Relaxed crystal structures

CuTe2I (P21/c), relaxed in r2SCAN+D4:
{"group": "P2_1/c", "cell": {"a": 8.641, "b": 5.088, "c": 12.911, "beta": 115.92}, "sites": [["Cu", "4e", 0.1894, 0.1444, 0.2503], ["Te", "4e", 0.283, 0.0098, 0.6474], ["Te", "4e", 0.418, 0.7015, 0.8516], ["I", "4e", 0.0938, 0.1038, 0.889]]}

LaCuI4 (P4/nbm), relaxed in r2SCAN+D4:
{"group": "P4/nbm", "origin": 2, "cell": {"a": 7.7, "c": 7.289}, "sites": [["La", "2a", 0.25, 0.25, 0], ["Cu", "2c", 0.75, 0.25, 0], ["I", "8m", 0.5723, 0.4277, 0.241]]}

YCuI4 (P4/nbm), relaxed in r2SCAN+D4:
{"group": "P4/nbm", "origin": 2, "cell": {"a": 7.487, "c": 7.315}, "sites": [["Y", "2a", 0.25, 0.25, 0], ["Cu", "2c", 0.75, 0.25, 0], ["I", "8m", 0.5671, 0.4329, 0.2366]]}

CuScI4 (C2/m), relaxed in r2SCAN+D4:
{"group": "C2/m", "cell": {"a": 13.418, "b": 8.397, "c": 7.282, "beta": 88.72}, "sites": [["Sc", "4g", 0, 0.2554, 0], ["Cu", "4i", 0.3156, 0, 0.1484], ["I", "4i", 0.1173, 0, 0.1751], ["I", "4i", 0.3826, 0, 0.8149], ["I", "8j", 0.3707, 0.2548, 0.3122]]}

YCuI4 (C2/m), relaxed in r2SCAN+D4:
{"group": "C2/m", "cell": {"a": 13.686, "b": 8.732, "c": 7.428, "beta": 89.88}, "sites": [["Y", "4g", 0, 0.2537, 0], ["Cu", "4i", 0.3231, 0, 0.155], ["I", "4i", 0.1229, 0, 0.1792], ["I", "4i", 0.3736, 0, 0.8191], ["I", "8j", 0.3703, 0.2476, 0.321]]}

Cu2HfI6 (P-3), relaxed in r2SCAN+D4:
{"group": "P-3", "cell": {"a": 7.216, "c": 6.93}, "sites": [["Hf", "1a", 0, 0, 0], ["Cu", "2d", "1/3", "2/3", 0.2118], ["I", "6g", 0.3244, 0.0098, 0.2428]]}

Cu2HfI6 (P-3), relaxed in r2SCAN+rVV10:
{"group": "P-3", "cell": {"a": 7.171, "c": 6.827}, "sites": [["Hf", "1a", 0, 0, 0], ["Cu", "2d", "1/3", "2/3", 0.2136], ["I", "6g", 0.328, 0.0135, 0.2457]]}

Cu2HfI6 (C2/m), relaxed in r2SCAN+D4:
{"group": "C2/m", "cell": {"a": 7.362, "b": 12.849, "c": 6.734, "beta": 89.66}, "sites": [["Hf", "2a", 0, 0, 0], ["Cu", "4i", 0.1817, 0, 0.4199], ["I", "4i", 0.674, 0, 0.2384], ["I", "8j", 0.1491, 0.1659, 0.2355]]}

Cu2HfI6 (P21/c), relaxed in r2SCAN+D4:
{"group": "P2_1/c", "cell": {"a": 6.985, "b": 12.605, "c": 7.32, "beta": 91.99}, "sites": [["Hf", "2a", 0, 0, 0], ["Cu", "4e", 0.8773, 0.1806, 0.1858], ["I", "4e", 0.2408, 0.1607, 0.16], ["I", "4e", 0.7717, 0.9972, 0.3146], ["I", "4e", 0.2656, 0.8399, 0.1561]]}

Cu2HfI6 (P21/c), relaxed in r2SCAN+rVV10:
{"group": "P2_1/c", "cell": {"a": 7.32, "b": 7.848, "c": 13.097, "beta": 121.43}, "sites": [["Hf", "2a", 0, 0, 0], ["Cu", "4e", 0.0768, 0.1427, 0.2406], ["I", "4e", 0.7258, 0.1844, 0.0584], ["I", "4e", 0.3825, 1.0244, 0.2346], ["I", "4e", 0.884, 0.6829, 0.0576]]}

Cu2HfI6 (P21/c), relaxed in r2SCAN+D4:
{"group": "P2_1/c", "cell": {"a": 7.374, "b": 11.14, "c": 8.219, "beta": 106.56}, "sites": [["Hf", "2a", 0, 0, 0], ["Cu", "4e", 0.0541, 0.2503, 0.2635], ["I", "4e", 0.2686, 0.0651, 0.3116], ["I", "4e", 0.8271, 0.2384, 0.9553], ["I", "4e", 0.2634, 0.0627, 0.8201]]}

Cu2HfI6 (P21/c), relaxed in r2SCAN+rVV10:
{"group": "P2_1/c", "cell": {"a": 7.289, "b": 11.074, "c": 8.161, "beta": 106.65}, "sites": [["Hf", "2a", 0, 0, 0], ["Cu", "4e", 0.0527, 0.2505, 0.2633], ["I", "4e", 0.2713, 0.0654, 0.3141], ["I", "4e", 0.8221, 0.239, 0.9541], ["I", "4e", 0.2662, 0.0627, 0.8192]]}

Cu2HfI6 (Pc), relaxed in r2SCAN+rVV10:
{"group": "Pc", "cell": {"a": 7.299, "b": 11.118, "c": 8.162, "beta": 107}, "sites": [["Cu", "2a", 0, 0.0135, 0], ["Cu", "2a", 0.1148, 0.4851, 0.0268], ["Hf", "2a", 0.0576, 0.2504, 0.2257], ["I", "2a", 0.235, 0.0134, 0.2982], ["I", "2a", 0.3253, 0.3255, 0.5415], ["I", "2a", 0.3281, 0.3046, 0.05], ["I", "2a", 0.7813, 0.1921, 0.9119], ["I", "2a", 0.7978, 0.1793, 0.4114], ["I", "2a", 0.8801, 0.4874, 0.2023]]}

Cu2ZrI6 (Pc), relaxed in r2SCAN+D4:
{"group": "Pc", "cell": {"a": 7.396, "b": 11.169, "c": 8.227, "beta": 106.78}, "sites": [["Cu", "2a", 0, 0.0134, 0], ["Cu", "2a", 0.1186, 0.4858, 0.0287], ["Zr", "2a", 0.0595, 0.2502, 0.2257], ["I", "2a", 0.2322, 0.0115, 0.2954], ["I", "2a", 0.325, 0.3251, 0.5425], ["I", "2a", 0.3299, 0.306, 0.0512], ["I", "2a", 0.7853, 0.1918, 0.9128], ["I", "2a", 0.7995, 0.1782, 0.4115], ["I", "2a", 0.8867, 0.4891, 0.2038]]}

Cu2HfI6 (P-1), relaxed in r2SCAN+rVV10:
{"group": "P-1", "cell": {"a": 10.097, "b": 9.77, "c": 7.29, "alpha": 110.9, "beta": 68.29, "gamma": 93.87}, "sites": [["Hf", "1a", 0, 0, 0], ["Hf", "1e", 0.5, 0.5, 0], ["Cu", "2i", 0.2534, 0.8943, -0.0004], ["Cu", "2i", 0.8022, 0.587, -0.0004], ["I", "2i", 0.1161, 0.1203, 0.3213], ["I", "2i", 0.2768, 0.9598, 0.6777], ["I", "2i", 0.0377, 0.706, 0.0028], ["I", "2i", 0.605, 0.6248, 0.339], ["I", "2i", 0.7758, 0.4539, 0.6606], ["I", "2i", 0.4744, 0.7895, 0.0004]]}

Cu2HfI6 (P1), relaxed in r2SCAN+D4:
{"group": "P1", "cell": {"a": 8.081, "b": 11.139, "c": 8.24, "alpha": 90.09, "beta": 104.78, "gamma": 63.81}, "sites": [["Cu", "1a", 0.939, 0.0347, 0], ["Cu", "1a", 0.9387, 0.0068, 0.5025], ["Cu", "1a", 0.0893, 0.4568, 0.04], ["Cu", "1a", 0.0891, 0.4865, 0.5367], ["Hf", "1a", 0.0137, 0.2466, 0.2285], ["Hf", "1a", 0.0143, 0.7468, 0.7292], ["I", "1a", 0.1737, 0.9549, 0.2943], ["I", "1a", 0.1777, 0.9336, 0.7952], ["I", "1a", 0.2848, 0.2293, 0.543], ["I", "1a", 0.2791, 0.5935, 0.0463], ["I", "1a", 0.2949, 0.2071, 0.0588], ["I", "1a", 0.2957, 0.6051, 0.56], ["I", "1a", 0.7326, 0.2846, 0.919], ["I", "1a", 0.7355, 0.8865, 0.4191], ["I", "1a", 0.7448, 0.2642, 0.4103], ["I", "1a", 0.7427, 0.9027, 0.9079], ["I", "1a", 0.8507, 0.5385, 0.2131], ["I", "1a", 0.8536, 0.5583, 0.7137]]}
